Relaxed structures from a DFT study of an adlayer of atomic O on Sc/Si-terminated ScSi(010) (axes c < a < b)

They can include metastable forms and reference structures, such as a clean host or a free molecule. Learned potentials proposed many of the starting structures, and made any amorphous part.

A slab (O16Sc32Si32), relaxed in rev-vdW-DF2 with the first 32 atoms held:
80
Lattice="10.8048 0 0 -0.896 10.7675 0 0 0 22.5" pbc="T T F"
Sc 0.619 0.673 6
Sc 6.022 0.673 6
Sc 3.096 3.365 6
Sc 8.499 3.365 6
Sc 0.171 6.057 6
Sc 5.574 6.057 6
Sc 2.648 8.749 6
Sc 8.051 8.749 6
Si 3.321 0.673 6.562
Si 8.723 0.673 6.562
Si 0.395 3.365 6.562
Si 5.798 3.365 6.562
Si 2.873 6.057 6.562
Si 8.275 6.057 6.562
Si -0.053 8.749 6.562
Si 5.35 8.749 6.562
Si 4.559 2.019 8.182
Si 9.961 2.019 8.182
Si 1.634 4.711 8.182
Si 7.036 4.711 8.182
Si 4.111 7.403 8.182
Si 9.514 7.403 8.182
Si 1.186 10.095 8.182
Si 6.588 10.095 8.182
Sc 1.858 2.019 8.744
Sc 7.26 2.019 8.744
Sc 4.335 4.711 8.744
Sc 9.738 4.711 8.744
Sc 1.41 7.403 8.744
Sc 6.812 7.403 8.744
Sc 3.887 10.095 8.744
Sc 9.289 10.095 8.744
Sc 9.972 2.014 10.982
Sc 7.038 4.732 10.991
Sc 4.103 7.375 10.98
Sc 1.148 10.075 10.99
Sc 1.616 4.717 11.112
Sc 9.54 7.365 11.21
Si 7.276 2.047 11.339
Si 3.842 10.057 11.329
Si 1.858 1.996 11.427
Sc 4.564 1.997 11.396
Si 4.344 4.696 11.422
Si 6.789 7.421 11.417
Sc 6.551 10.111 11.404
Si 9.254 10.101 11.414
Si 9.723 4.673 11.456
Si 1.434 7.408 11.456
Si 0.596 0.659 12.902
Si 8.444 3.295 12.921
Si 5.571 6.062 12.902
Si 2.703 8.799 12.92
O 9.43 7.445 13.437
O 4.864 1.701 13.518
Si 2.925 3.479 13.499
O 1.632 4.678 13.453
Si 0.284 5.912 13.465
Si 8.163 8.604 13.504
O 6.204 10.411 13.539
Si 5.979 0.68 14.228
Sc 0.148 8.923 14.346
Sc 0.14 3.067 14.444
Sc 8.087 5.807 14.376
Sc 3.117 6.299 14.411
Sc 3.06 0.41 14.534
Sc 8.894 0.885 14.509
O 2.206 2.388 14.546
Sc 6.004 3.613 14.507
O 3.965 4.295 14.526
O 10.102 5.053 14.511
O 1.069 6.979 14.489
O 7.119 7.801 14.535
Sc 5.121 8.527 14.537
O 8.884 9.722 14.516
O 6.936 1.716 15.047
O 4.139 10.416 15.067
O 7.028 4.785 15.549
O 1.071 10.046 15.544
O 9.98 1.965 15.598
O 4.118 7.342 15.592

A slab (O16Sc32Si32), relaxed in rev-vdW-DF2 with the first 32 atoms held:
80
Lattice="10.8048 0 0 -0.896 10.7675 0 0 0 22.5" pbc="T T F"
Sc 0.619 0.673 6
Sc 6.022 0.673 6
Sc 3.096 3.365 6
Sc 8.499 3.365 6
Sc 0.171 6.057 6
Sc 5.574 6.057 6
Sc 2.648 8.749 6
Sc 8.051 8.749 6
Si 3.321 0.673 6.562
Si 8.723 0.673 6.562
Si 0.395 3.365 6.562
Si 5.798 3.365 6.562
Si 2.873 6.057 6.562
Si 8.275 6.057 6.562
Si -0.053 8.749 6.562
Si 5.35 8.749 6.562
Si 4.559 2.019 8.182
Si 9.961 2.019 8.182
Si 1.634 4.711 8.182
Si 7.036 4.711 8.182
Si 4.111 7.403 8.182
Si 9.514 7.403 8.182
Si 1.186 10.095 8.182
Si 6.588 10.095 8.182
Sc 1.858 2.019 8.744
Sc 7.26 2.019 8.744
Sc 4.335 4.711 8.744
Sc 9.738 4.711 8.744
Sc 1.41 7.403 8.744
Sc 6.812 7.403 8.744
Sc 3.887 10.095 8.744
Sc 9.289 10.095 8.744
Sc 9.956 2.006 10.994
Sc 7.021 4.702 10.993
Sc 4.113 7.399 10.993
Sc 1.183 10.099 10.992
Sc 1.6 4.734 11.182
Sc 9.535 7.375 11.17
Si 1.844 2.024 11.419
Sc 4.555 2.011 11.352
Si 7.254 2.011 11.402
Si 4.32 4.714 11.417
Si 9.714 4.69 11.427
Si 1.421 7.419 11.424
Si 6.818 7.387 11.42
Si 3.886 10.091 11.398
Sc 6.582 10.089 11.351
Si 9.296 10.082 11.418
Si 0.616 0.67 12.892
Si 8.47 3.336 12.898
Si 5.569 6.051 12.893
Si 2.668 8.773 12.894
O 1.596 4.718 13.44
O 9.528 7.361 13.441
O 4.701 1.863 13.467
Si 2.882 3.529 13.496
Si 0.139 6.053 13.501
Si 8.232 8.549 13.495
O 6.425 10.219 13.467
Si 6.011 0.657 13.644
Sc 3.124 0.497 14.423
Sc 8.901 0.826 14.401
Sc 5.933 3.55 14.401
Sc 3.084 6.342 14.423
Sc 5.188 8.534 14.423
Sc 0.216 8.994 14.431
O 2.164 2.425 14.525
Sc 0.104 3.104 14.453
O 3.932 4.346 14.508
Sc 8.028 5.743 14.461
O 1.05 7.019 14.531
O 7.194 7.741 14.526
O 8.96 9.661 14.509
O 6.938 1.666 14.613
O 10.067 5.077 14.552
O 4.193 10.424 14.626
O 9.919 1.951 15.538
O 6.965 4.657 15.544
O 4.139 7.415 15.534
O 1.201 10.131 15.54

A slab (O16Sc32Si32), relaxed in rev-vdW-DF2 with the first 32 atoms held:
80
Lattice="10.8048 0 0 -0.896 10.7675 0 0 0 22.5" pbc="T T F"
Sc 0.619 0.673 6
Sc 6.022 0.673 6
Sc 3.096 3.365 6
Sc 8.499 3.365 6
Sc 0.171 6.057 6
Sc 5.574 6.057 6
Sc 2.648 8.749 6
Sc 8.051 8.749 6
Si 3.321 0.673 6.562
Si 8.723 0.673 6.562
Si 0.395 3.365 6.562
Si 5.798 3.365 6.562
Si 2.873 6.057 6.562
Si 8.275 6.057 6.562
Si -0.053 8.749 6.562
Si 5.35 8.749 6.562
Si 4.559 2.019 8.182
Si 9.961 2.019 8.182
Si 1.634 4.711 8.182
Si 7.036 4.711 8.182
Si 4.111 7.403 8.182
Si 9.514 7.403 8.182
Si 1.186 10.095 8.182
Si 6.588 10.095 8.182
Sc 1.858 2.019 8.744
Sc 7.26 2.019 8.744
Sc 4.335 4.711 8.744
Sc 9.738 4.711 8.744
Sc 1.41 7.403 8.744
Sc 6.812 7.403 8.744
Sc 3.887 10.095 8.744
Sc 9.289 10.095 8.744
Sc 4.104 7.406 10.895
Sc 9.978 2.001 11.004
Sc 7.041 4.703 11.024
Sc 1.219 10.06 10.976
Sc 4.547 2.045 11.172
Sc 1.605 4.676 11.179
Sc 9.483 7.41 11.173
Sc 6.617 10.123 11.181
Si 1.887 1.969 11.408
Si 7.263 2.027 11.42
Si 4.298 4.747 11.43
Si 9.727 4.705 11.421
Si 1.421 7.361 11.405
Si 6.771 7.434 11.431
Si 3.926 10.083 11.406
Si 9.338 10.067 11.407
Si 2.655 8.739 12.85
Si 0.656 0.637 12.89
Si 8.521 3.342 12.903
Si 5.636 5.996 12.931
Si 5.936 0.823 13.448
O 4.613 1.949 13.438
O 1.732 4.49 13.362
Si 0.008 6.121 13.45
O 9.583 7.348 13.439
O 6.811 10.008 13.363
Si 3.051 3.276 13.452
Si 8.129 8.793 13.452
Sc 2.925 6.126 13.917
Sc 5.279 8.686 13.919
O 4.838 6.729 14.255
Sc 3.146 0.382 14.402
Sc 8.96 0.87 14.4
Sc 0.213 3.106 14.405
Sc 6.028 3.559 14.415
O 4.011 4.264 14.409
Sc 8.094 5.805 14.421
O 7.225 7.756 14.411
Sc 0.217 8.94 14.396
O 6.946 1.621 14.522
O 2.239 2.288 14.543
O 10.103 5.051 14.528
O 1.089 6.923 14.476
O 9.049 9.686 14.539
O 4.332 10.449 14.479
O 9.993 1.983 15.519
O 6.988 4.747 15.519
O 1.293 9.989 15.537

A slab (O17Sc32Si32), relaxed in rev-vdW-DF2 with the first 32 atoms held:
81
Lattice="10.8048 0 0 -0.896 10.7675 0 0 0 22.5" pbc="T T F"
Sc 0.619 0.673 6
Sc 6.022 0.673 6
Sc 3.096 3.365 6
Sc 8.499 3.365 6
Sc 0.171 6.057 6
Sc 5.574 6.057 6
Sc 2.648 8.749 6
Sc 8.051 8.749 6
Si 3.321 0.673 6.562
Si 8.723 0.673 6.562
Si 0.395 3.365 6.562
Si 5.798 3.365 6.562
Si 2.873 6.057 6.562
Si 8.275 6.057 6.562
Si -0.053 8.749 6.562
Si 5.35 8.749 6.562
Si 4.559 2.019 8.182
Si 9.961 2.019 8.182
Si 1.634 4.711 8.182
Si 7.036 4.711 8.182
Si 4.111 7.403 8.182
Si 9.514 7.403 8.182
Si 1.186 10.095 8.182
Si 6.588 10.095 8.182
Sc 1.858 2.019 8.744
Sc 7.26 2.019 8.744
Sc 4.335 4.711 8.744
Sc 9.738 4.711 8.744
Sc 1.41 7.403 8.744
Sc 6.812 7.403 8.744
Sc 3.887 10.095 8.744
Sc 9.289 10.095 8.744
Sc 1.217 10.06 10.871
Sc 6.949 4.785 10.954
Sc 4.058 7.444 10.953
Sc 9.934 2.039 11.068
Sc 4.588 2.059 11.2
Sc 1.611 4.657 11.185
Sc 9.467 7.367 11.2
Sc 6.633 10.116 11.181
Si 1.914 1.98 11.406
Si 7.254 2.068 11.441
Si 9.681 4.709 11.447
Si 4.259 4.773 11.419
Si 1.361 7.391 11.413
Si 6.737 7.468 11.42
Si 9.326 10.038 11.407
Si 3.889 10.136 11.415
Si 2.632 8.755 12.833
Si 0.727 0.566 12.9
Si 8.323 3.516 12.912
Si 5.504 6.114 12.88
O 10.369 1.645 13.355
O 4.388 2.26 13.38
O 9.242 7.541 13.38
Si 6.227 0.64 13.479
Si 3.028 3.436 13.493
O 1.511 4.713 13.473
Si 0.2 5.837 13.483
Si 7.954 8.8 13.496
O 6.565 10.198 13.473
Sc 3.311 0.583 13.956
Sc 0.019 8.754 13.952
O 0.51 10.704 14.308
Sc 5.903 3.664 14.432
Sc 7.97 5.915 14.439
Sc 3.016 6.349 14.369
Sc 5.053 8.562 14.381
O 2.107 2.435 14.476
O 0.934 6.994 14.487
O 8.882 9.802 14.471
O 4.243 10.584 14.492
O 6.865 1.714 14.591
O 3.87 4.439 14.556
O 9.992 5.114 14.6
O 7.031 7.877 14.566
Sc 8.885 0.976 14.688
Sc 0.102 3.164 14.702
O 6.898 4.822 15.542
O 3.968 7.512 15.511
O 9.834 2.12 15.857

A slab (O17Sc32Si32), relaxed in rev-vdW-DF2 with the first 32 atoms held:
81
Lattice="10.8048 0 0 -0.896 10.7675 0 0 0 22.5" pbc="T T F"
Sc 0.619 0.673 6
Sc 6.022 0.673 6
Sc 3.096 3.365 6
Sc 8.499 3.365 6
Sc 0.171 6.057 6
Sc 5.574 6.057 6
Sc 2.648 8.749 6
Sc 8.051 8.749 6
Si 3.321 0.673 6.562
Si 8.723 0.673 6.562
Si 0.395 3.365 6.562
Si 5.798 3.365 6.562
Si 2.873 6.057 6.562
Si 8.275 6.057 6.562
Si -0.053 8.749 6.562
Si 5.35 8.749 6.562
Si 4.559 2.019 8.182
Si 9.961 2.019 8.182
Si 1.634 4.711 8.182
Si 7.036 4.711 8.182
Si 4.111 7.403 8.182
Si 9.514 7.403 8.182
Si 1.186 10.095 8.182
Si 6.588 10.095 8.182
Sc 1.858 2.019 8.744
Sc 7.26 2.019 8.744
Sc 4.335 4.711 8.744
Sc 9.738 4.711 8.744
Sc 1.41 7.403 8.744
Sc 6.812 7.403 8.744
Sc 3.887 10.095 8.744
Sc 9.289 10.095 8.744
Sc 1.222 10.075 10.873
Sc 6.948 4.788 10.959
Sc 4.079 7.462 10.952
Sc 9.936 2.026 11.066
Sc 6.623 10.136 11.092
Sc 4.592 2.069 11.183
Sc 9.495 7.347 11.209
Sc 1.578 4.696 11.287
Si 1.915 2.001 11.402
Si 7.257 2.076 11.447
Si 9.688 4.691 11.435
Si 4.249 4.791 11.419
Si 1.389 7.402 11.409
Si 6.763 7.471 11.425
Si 9.341 10.014 11.425
Si 3.895 10.15 11.414
Si 2.639 8.771 12.836
Si 0.743 0.583 12.902
Si 8.333 3.526 12.92
Si 5.503 6.127 12.878
O 10.378 1.659 13.347
O 4.411 2.271 13.373
O 9.544 7.257 13.376
Si 6.225 0.682 13.466
Si 3.057 3.451 13.487
O 1.458 4.786 13.501
Si 0.079 5.982 13.543
Si 7.833 8.982 13.456
O 6.58 10.226 13.465
Sc 3.32 0.599 13.952
Sc 0.033 8.776 13.971
O 0.518 10.734 14.319
Sc 5.913 3.695 14.444
Sc 7.98 5.946 14.429
Sc 2.979 6.346 14.367
Sc 5.03 8.551 14.389
O 8.905 9.785 14.446
O 2.126 2.458 14.461
O 0.972 7.045 14.548
O 7.083 7.91 14.507
O 4.263 10.595 14.477
O 6.872 1.73 14.6
O 3.878 4.453 14.562
O 9.977 5.106 14.649
Sc 8.907 1.06 14.708
Sc 0.136 3.225 14.66
O 6.909 4.854 15.543
O 3.972 7.5 15.514
O 9.873 2.179 15.852

A slab (O17Sc32Si32), relaxed in rev-vdW-DF2 with the first 32 atoms held:
81
Lattice="10.8048 0 0 -0.896 10.7675 0 0 0 22.5" pbc="T T F"
Sc 0.619 0.673 6
Sc 6.022 0.673 6
Sc 3.096 3.365 6
Sc 8.499 3.365 6
Sc 0.171 6.057 6
Sc 5.574 6.057 6
Sc 2.648 8.749 6
Sc 8.051 8.749 6
Si 3.321 0.673 6.562
Si 8.723 0.673 6.562
Si 0.395 3.365 6.562
Si 5.798 3.365 6.562
Si 2.873 6.057 6.562
Si 8.275 6.057 6.562
Si -0.053 8.749 6.562
Si 5.35 8.749 6.562
Si 4.559 2.019 8.182
Si 9.961 2.019 8.182
Si 1.634 4.711 8.182
Si 7.036 4.711 8.182
Si 4.111 7.403 8.182
Si 9.514 7.403 8.182
Si 1.186 10.095 8.182
Si 6.588 10.095 8.182
Sc 1.858 2.019 8.744
Sc 7.26 2.019 8.744
Sc 4.335 4.711 8.744
Sc 9.738 4.711 8.744
Sc 1.41 7.403 8.744
Sc 6.812 7.403 8.744
Sc 3.887 10.095 8.744
Sc 9.289 10.095 8.744
Sc 6.947 4.742 10.949
Sc 1.222 10.091 10.946
Sc 4.112 7.418 10.962
Sc 9.981 1.964 11.14
Sc 6.597 10.144 11.122
Sc 4.608 1.988 11.227
Si 9.646 4.655 11.32
Si 1.899 2.037 11.361
Sc 1.557 4.709 11.435
Si 4.264 4.742 11.434
Si 1.435 7.413 11.355
Si 6.798 7.428 11.445
Sc 9.53 7.351 11.415
Si 9.32 10.005 11.388
Si 7.289 2.081 11.493
Si 3.902 10.065 11.459
Si 0.819 0.519 12.886
Si 5.534 6.076 12.89
Si 2.604 8.69 12.914
Si 8.418 3.581 12.955
O 10.411 1.577 13.376
Si 6.177 0.595 13.487
O 4.407 2.086 13.453
Si 3.103 3.203 13.518
O 9.83 7.122 13.528
Si 7.954 9.014 13.522
O 6.651 10.187 13.495
O 1.168 5.01 13.581
Si 0.102 6.091 14.274
Sc 3.196 0.403 14.41
Sc 5.897 3.627 14.379
Sc 5.134 8.475 14.383
O 2.044 2.364 14.509
O 3.813 4.325 14.547
Sc 3.038 6.292 14.494
O 7.228 7.899 14.547
O 9.003 9.828 14.548
O 4.304 10.455 14.509
O 6.857 1.684 14.566
Sc 7.962 5.882 14.588
Sc 0.218 8.998 14.57
Sc 8.886 1.032 14.705
Sc 0.051 3.204 14.691
O 1.098 7.1 15.083
O 9.93 5.132 15.157
O 4.153 7.387 15.545
O 6.823 4.763 15.569
O 1.211 10.197 15.608
O 9.823 2.146 15.871

A slab (O17Sc32Si32), relaxed in rev-vdW-DF2 with the first 32 atoms held:
81
Lattice="10.8048 0 0 -0.896 10.7675 0 0 0 22.5" pbc="T T F"
Sc 0.619 0.673 6
Sc 6.022 0.673 6
Sc 3.096 3.365 6
Sc 8.499 3.365 6
Sc 0.171 6.057 6
Sc 5.574 6.057 6
Sc 2.648 8.749 6
Sc 8.051 8.749 6
Si 3.321 0.673 6.562
Si 8.723 0.673 6.562
Si 0.395 3.365 6.562
Si 5.798 3.365 6.562
Si 2.873 6.057 6.562
Si 8.275 6.057 6.562
Si -0.053 8.749 6.562
Si 5.35 8.749 6.562
Si 4.559 2.019 8.182
Si 9.961 2.019 8.182
Si 1.634 4.711 8.182
Si 7.036 4.711 8.182
Si 4.111 7.403 8.182
Si 9.514 7.403 8.182
Si 1.186 10.095 8.182
Si 6.588 10.095 8.182
Sc 1.858 2.019 8.744
Sc 7.26 2.019 8.744
Sc 4.335 4.711 8.744
Sc 9.738 4.711 8.744
Sc 1.41 7.403 8.744
Sc 6.812 7.403 8.744
Sc 3.887 10.095 8.744
Sc 9.289 10.095 8.744
Sc 6.949 4.744 10.949
Sc 1.222 10.093 10.945
Sc 4.113 7.42 10.961
Sc 9.981 1.966 11.141
Sc 6.597 10.144 11.124
Sc 4.608 1.988 11.23
Si 9.648 4.656 11.322
Si 1.899 2.036 11.361
Sc 1.558 4.71 11.437
Si 4.265 4.743 11.433
Si 1.437 7.414 11.352
Si 6.799 7.429 11.445
Sc 9.533 7.351 11.416
Si 9.319 10.005 11.389
Si 7.288 2.082 11.492
Si 3.901 10.065 11.46
Si 0.818 0.517 12.886
Si 5.534 6.077 12.891
Si 2.602 8.689 12.914
Si 8.416 3.581 12.956
O 10.413 1.58 13.376
Si 6.18 0.599 13.489
O 4.408 2.092 13.454
Si 3.104 3.209 13.519
O 9.833 7.127 13.53
Si 7.957 9.02 13.523
O 6.652 10.191 13.497
O 1.17 5.014 13.584
Si 0.103 6.094 14.275
Sc 3.198 0.407 14.405
Sc 5.898 3.631 14.384
Sc 5.136 8.479 14.38
O 2.045 2.369 14.508
O 3.814 4.33 14.55
Sc 3.038 6.297 14.502
O 7.231 7.903 14.546
O 4.305 10.459 14.507
O 6.857 1.688 14.569
Sc 7.963 5.886 14.585
Sc 0.22 9.001 14.578
O 9.005 9.834 14.551
Sc 8.887 1.04 14.705
Sc 0.053 3.207 14.689
O 1.097 7.102 15.09
O 9.929 5.134 15.155
O 4.156 7.394 15.547
O 6.825 4.769 15.569
O 1.216 10.203 15.608
O 9.825 2.152 15.872

A slab (O18Sc32Si32), relaxed in rev-vdW-DF2 with the first 32 atoms held:
82
Lattice="10.8048 0 0 -0.896 10.7675 0 0 0 22.5" pbc="T T F"
Sc 0.619 0.673 6
Sc 6.022 0.673 6
Sc 3.096 3.365 6
Sc 8.499 3.365 6
Sc 0.171 6.057 6
Sc 5.574 6.057 6
Sc 2.648 8.749 6
Sc 8.051 8.749 6
Si 3.321 0.673 6.562
Si 8.723 0.673 6.562
Si 0.395 3.365 6.562
Si 5.798 3.365 6.562
Si 2.873 6.057 6.562
Si 8.275 6.057 6.562
Si -0.053 8.749 6.562
Si 5.35 8.749 6.562
Si 4.559 2.019 8.182
Si 9.961 2.019 8.182
Si 1.634 4.711 8.182
Si 7.036 4.711 8.182
Si 4.111 7.403 8.182
Si 9.514 7.403 8.182
Si 1.186 10.095 8.182
Si 6.588 10.095 8.182
Sc 1.858 2.019 8.744
Sc 7.26 2.019 8.744
Sc 4.335 4.711 8.744
Sc 9.738 4.711 8.744
Sc 1.41 7.403 8.744
Sc 6.812 7.403 8.744
Sc 3.887 10.095 8.744
Sc 9.289 10.095 8.744
Sc 6.983 4.753 10.865
Sc 1.132 10.137 10.865
Sc 4.566 2.004 11.123
Sc 9.898 2.067 11.053
Sc 1.645 4.695 11.131
Sc 9.521 7.388 11.123
Sc 4.048 7.452 11.053
Sc 6.6 10.078 11.131
Si 1.866 2.045 11.409
Si 7.216 2.051 11.438
Si 4.306 4.693 11.409
Si 9.696 4.744 11.438
Si 1.365 7.435 11.438
Si 6.82 7.428 11.409
Si 3.845 10.128 11.438
Si 9.26 10.077 11.409
Si 0.696 0.595 12.91
Si 8.311 3.53 12.868
Si 5.65 5.978 12.91
Si 2.46 8.915 12.868
O 10.319 1.686 13.307
O 4.245 2.294 13.323
O 4.468 7.07 13.306
O 9.199 7.678 13.323
Si 6.094 0.589 13.448
Si 0.244 5.973 13.448
Si 2.886 3.543 13.467
O 1.501 4.819 13.482
Si 7.84 8.927 13.466
O 6.455 10.203 13.482
Sc 3.191 0.656 14.018
Sc 5.793 3.481 14.007
Sc 8.146 6.04 14.018
Sc -0.059 8.866 14.007
O 1.29 0.042 14.406
O 6.246 5.426 14.405
O 2.006 2.534 14.482
O 3.822 4.509 14.474
O 6.96 7.917 14.481
O 8.776 9.892 14.472
Sc 8.792 1.071 14.607
O 6.738 1.71 14.551
Sc -0.006 3.248 14.619
O 9.99 5.241 14.559
Sc 2.942 6.454 14.606
O 0.888 7.094 14.551
Sc 4.948 8.632 14.618
O 4.139 10.625 14.559
O 9.697 2.244 15.791
O 3.846 7.628 15.791

A slab (O18Sc32Si32), relaxed in rev-vdW-DF2 with the first 32 atoms held:
82
Lattice="10.8048 0 0 -0.896 10.7675 0 0 0 22.5" pbc="T T F"
Sc 0.619 0.673 6
Sc 6.022 0.673 6
Sc 3.096 3.365 6
Sc 8.499 3.365 6
Sc 0.171 6.057 6
Sc 5.574 6.057 6
Sc 2.648 8.749 6
Sc 8.051 8.749 6
Si 3.321 0.673 6.562
Si 8.723 0.673 6.562
Si 0.395 3.365 6.562
Si 5.798 3.365 6.562
Si 2.873 6.057 6.562
Si 8.275 6.057 6.562
Si -0.053 8.749 6.562
Si 5.35 8.749 6.562
Si 4.559 2.019 8.182
Si 9.961 2.019 8.182
Si 1.634 4.711 8.182
Si 7.036 4.711 8.182
Si 4.111 7.403 8.182
Si 9.514 7.403 8.182
Si 1.186 10.095 8.182
Si 6.588 10.095 8.182
Sc 1.858 2.019 8.744
Sc 7.26 2.019 8.744
Sc 4.335 4.711 8.744
Sc 9.738 4.711 8.744
Sc 1.41 7.403 8.744
Sc 6.812 7.403 8.744
Sc 3.887 10.095 8.744
Sc 9.289 10.095 8.744
Sc 6.995 4.731 10.855
Sc 1.153 10.205 10.883
Sc 9.933 2.046 11.103
Sc 4.131 7.46 11.056
Sc 6.567 10.111 11.086
Sc 4.565 1.97 11.161
Sc 9.616 7.433 11.259
Si 1.479 7.517 11.308
Si 1.848 2.124 11.359
Si 4.313 4.687 11.423
Si 9.688 4.745 11.402
Sc 1.592 4.802 11.406
Si 6.94 7.398 11.446
Si 9.262 10.082 11.416
Si 7.221 2.052 11.455
Si 3.841 10.087 11.515
Si 0.772 0.594 12.903
Si 8.349 3.561 12.873
Si 5.652 5.981 12.895
Si 2.358 8.878 12.937
O 10.362 1.689 13.334
O 4.515 7.115 13.322
O 4.261 2.206 13.428
Si 6.073 0.565 13.466
Si 2.988 3.387 13.502
O 9.914 7.327 13.477
Si 7.917 9.161 13.492
O 6.545 10.232 13.526
O 1.234 5.228 13.639
Sc 5.826 3.488 13.992
Sc 8.178 6.072 13.982
Si 0.131 6.274 14.288
O 6.264 5.462 14.393
O 7.238 7.963 14.449
Sc 3.081 0.577 14.457
O 1.959 2.553 14.534
O 3.789 4.494 14.474
Sc 8.803 1.195 14.632
O 6.725 1.705 14.555
Sc -0.025 3.353 14.586
O 8.91 9.979 14.575
O 4.195 10.518 14.561
Sc 2.999 6.478 14.693
Sc 5.104 8.595 14.666
Sc 0.122 9.175 14.729
O 9.843 5.291 15.014
O 1.01 7.248 15.246
O 1.14 10.391 15.714
O 9.716 2.341 15.795
O 4.052 7.585 15.833

A slab (O18Sc32Si32), relaxed in rev-vdW-DF2 with the first 32 atoms held:
82
Lattice="10.8048 0 0 -0.896 10.7675 0 0 0 22.5" pbc="T T F"
Sc 0.619 0.673 6
Sc 6.022 0.673 6
Sc 3.096 3.365 6
Sc 8.499 3.365 6
Sc 0.171 6.057 6
Sc 5.574 6.057 6
Sc 2.648 8.749 6
Sc 8.051 8.749 6
Si 3.321 0.673 6.562
Si 8.723 0.673 6.562
Si 0.395 3.365 6.562
Si 5.798 3.365 6.562
Si 2.873 6.057 6.562
Si 8.275 6.057 6.562
Si -0.053 8.749 6.562
Si 5.35 8.749 6.562
Si 4.559 2.019 8.182
Si 9.961 2.019 8.182
Si 1.634 4.711 8.182
Si 7.036 4.711 8.182
Si 4.111 7.403 8.182
Si 9.514 7.403 8.182
Si 1.186 10.095 8.182
Si 6.588 10.095 8.182
Sc 1.858 2.019 8.744
Sc 7.26 2.019 8.744
Sc 4.335 4.711 8.744
Sc 9.738 4.711 8.744
Sc 1.41 7.403 8.744
Sc 6.812 7.403 8.744
Sc 3.887 10.095 8.744
Sc 9.289 10.095 8.744
Sc 6.954 4.74 10.866
Sc 1.148 10.173 10.866
Sc 9.877 2.043 11.038
Sc 4.079 7.484 11.038
Sc 6.589 10.093 11.037
Sc 4.56 2.017 11.096
Sc 9.554 7.364 11.144
Sc 1.56 4.778 11.335
Si 1.838 2.088 11.396
Si 4.264 4.724 11.396
Si 9.659 4.702 11.361
Si 1.411 7.481 11.362
Si 7.202 2.044 11.476
Si 6.884 7.405 11.462
Si 9.292 10.022 11.461
Si 3.856 10.149 11.476
Si 0.698 0.668 12.909
Si 8.335 3.58 12.875
Si 5.583 5.978 12.909
Si 2.42 8.894 12.875
O 10.268 1.7 13.314
O 4.453 7.124 13.315
Si 6.096 0.602 13.423
O 4.219 2.33 13.366
O 9.764 7.169 13.43
Si 7.739 9.033 13.422
Si 2.921 3.524 13.482
O 6.467 10.204 13.529
O 1.134 5.168 13.664
Sc 3.204 0.633 13.977
Sc 5.826 3.483 13.974
Sc 8.073 6.005 14.057
Sc -0.019 8.951 14.055
Si 0.025 6.189 14.3
O 1.287 0.123 14.419
O 6.174 5.434 14.419
O 7.058 7.896 14.445
O 8.816 9.807 14.442
O 6.752 1.708 14.545
O 1.921 2.638 14.471
O 3.721 4.596 14.47
O 4.154 10.625 14.547
Sc 8.8 1.067 14.639
Sc -0.077 3.305 14.633
Sc 2.891 6.531 14.632
Sc 4.962 8.637 14.642
O 9.778 5.248 15.111
O 0.876 7.316 15.11
O 9.697 2.212 15.814
O 3.894 7.647 15.815

A slab (O18Sc32Si32), relaxed in rev-vdW-DF2 with the first 32 atoms held:
82
Lattice="10.8048 0 0 -0.896 10.7675 0 0 0 22.5" pbc="T T F"
Sc 0.619 0.673 6
Sc 6.022 0.673 6
Sc 3.096 3.365 6
Sc 8.499 3.365 6
Sc 0.171 6.057 6
Sc 5.574 6.057 6
Sc 2.648 8.749 6
Sc 8.051 8.749 6
Si 3.321 0.673 6.562
Si 8.723 0.673 6.562
Si 0.395 3.365 6.562
Si 5.798 3.365 6.562
Si 2.873 6.057 6.562
Si 8.275 6.057 6.562
Si -0.053 8.749 6.562
Si 5.35 8.749 6.562
Si 4.559 2.019 8.182
Si 9.961 2.019 8.182
Si 1.634 4.711 8.182
Si 7.036 4.711 8.182
Si 4.111 7.403 8.182
Si 9.514 7.403 8.182
Si 1.186 10.095 8.182
Si 6.588 10.095 8.182
Sc 1.858 2.019 8.744
Sc 7.26 2.019 8.744
Sc 4.335 4.711 8.744
Sc 9.738 4.711 8.744
Sc 1.41 7.403 8.744
Sc 6.812 7.403 8.744
Sc 3.887 10.095 8.744
Sc 9.289 10.095 8.744
Sc 7.047 4.625 10.845
Sc 1.122 10.214 10.896
Sc 9.942 1.971 10.954
Sc 4.087 7.455 11.008
Sc 6.554 10.027 11.064
Sc 4.51 2.016 11.169
Sc 9.55 7.408 11.343
Si 1.407 7.511 11.298
Si 7.186 1.943 11.405
Si 1.78 2.113 11.431
Si 4.333 4.712 11.416
Si 9.7 4.724 11.423
Sc 1.628 4.8 11.412
Si 6.901 7.304 11.431
Si 9.259 10.085 11.444
Si 3.819 10.09 11.55
Si 8.576 3.24 12.767
Si 0.631 0.668 12.891
Si 5.562 6.041 12.871
Si 2.333 8.82 12.904
O 4.359 2.106 13.426
Si 6.069 0.202 13.499
Si 3.109 3.297 13.524
O 4.52 7.204 13.48
Si 7.888 8.767 13.501
O 6.545 9.885 13.489
O 1.365 5.165 13.572
O 9.898 7.11 13.563
Sc 5.961 3.326 14.033
O 6.239 5.357 14.211
Sc 8.243 5.772 14.156
Sc 8.958 0.821 14.282
O 8.009 3.695 14.272
Si 0.221 6.111 14.302
Sc 3.086 0.452 14.411
O 6.817 1.407 14.372
Sc 0.164 3.108 14.481
O 3.866 4.419 14.493
O 8.894 9.644 14.533
O 2.128 2.466 14.606
O 7.249 7.681 14.613
Sc 0.134 9.03 14.644
O 4.223 10.235 14.663
Sc 3.054 6.357 14.767
O 10.059 5.037 15.047
Sc 5.238 8.392 15.014
O 1.074 7.132 15.236
O 9.923 1.906 15.469
O 1.136 10.263 15.639
O 4.106 7.322 16.038
